Relaxed point defects in Pt3Cu (Cmmm)

Each is one defect in a periodic cell, named by the atoms that it adds and removes. Nearby atoms may have rearranged, and its site needn't be the most stable one. Unless it was free, the lattice is the bulk crystal's, which may come from another functional.

One interstitial Ni atom (Cu16NiPt48, net moment 1.9 μB), relaxed in r2SCAN with the lattice free:
65
Lattice="-10.8884 0 0 5.4442 -7.7949 -5.5342 -5.4442 -7.7948 5.5342" pbc="T T T"
Pt -4.042 -9.686 -4.177
Pt -1.313 -9.701 -4.177
Ni 3.059 -7.781 -4.177
Pt -2.695 -11.624 -2.801
Pt -5.499 -7.781 -2.797
Cu -2.706 -7.781 -2.796
Pt 0.061 -7.781 -2.794
Cu -8.286 -7.781 -2.054
Pt -1.34 -13.564 -1.426
Pt -4.1 -13.518 -1.431
Pt -6.784 -9.793 -1.394
Pt 1.344 -9.839 -1.389
Pt -4.075 -9.694 -1.414
Pt -1.349 -9.69 -1.411
Pt -4.075 -5.868 -1.414
Pt -1.349 -5.871 -1.411
Pt -6.784 -5.769 -1.394
Pt 1.344 -5.723 -1.389
Pt -4.1 -2.044 -1.431
Pt -8.139 -11.732 -0.019
Cu -5.423 -11.679 -0.007
Cu 0.026 -11.665 -0.049
Pt -2.715 -11.621 -0.036
Pt -10.827 -7.781 -0.03
Pt -5.462 -7.781 -0.031
Cu -2.704 -7.781 -0.022
Cu -5.423 -3.882 -0.007
Pt -2.715 -3.94 -0.036
Cu 0.026 -3.896 -0.049
Pt -8.139 -3.829 -0.019
Cu -8.136 -7.781 0.196
Pt -9.486 -13.67 1.357
Pt -6.757 -13.655 1.357
Pt -4.024 -13.609 1.357
Pt -12.152 -13.437 1.357
Pt -9.521 -9.786 1.357
Pt -6.78 -9.777 1.357
Pt -4.073 -9.699 1.357
Pt -1.343 -9.699 1.357
Pt -4.073 -5.863 1.357
Pt -1.343 -5.862 1.357
Pt -9.521 -5.775 1.357
Pt -6.78 -5.784 1.357
Pt -12.152 -2.124 1.357
Pt -4.024 -1.952 1.357
Cu -8.136 -7.781 2.518
Pt -8.139 -11.732 2.733
Cu -5.423 -11.679 2.721
Pt -2.715 -11.621 2.75
Pt -10.827 -7.781 2.744
Pt -5.462 -7.781 2.745
Cu -2.704 -7.781 2.736
Cu -5.423 -3.882 2.721
Pt -2.715 -3.94 2.75
Cu -10.863 -11.665 2.763
Cu -10.863 -3.896 2.763
Pt -6.784 -9.793 4.108
Pt -12.238 -9.69 4.125
Pt -4.075 -9.694 4.128
Pt -12.238 -5.871 4.125
Pt -4.075 -5.868 4.128
Cu -8.286 -7.781 4.767
Cu -13.594 -7.781 5.51
Pt -10.827 -7.781 5.508
Pt -5.499 -7.781 5.511
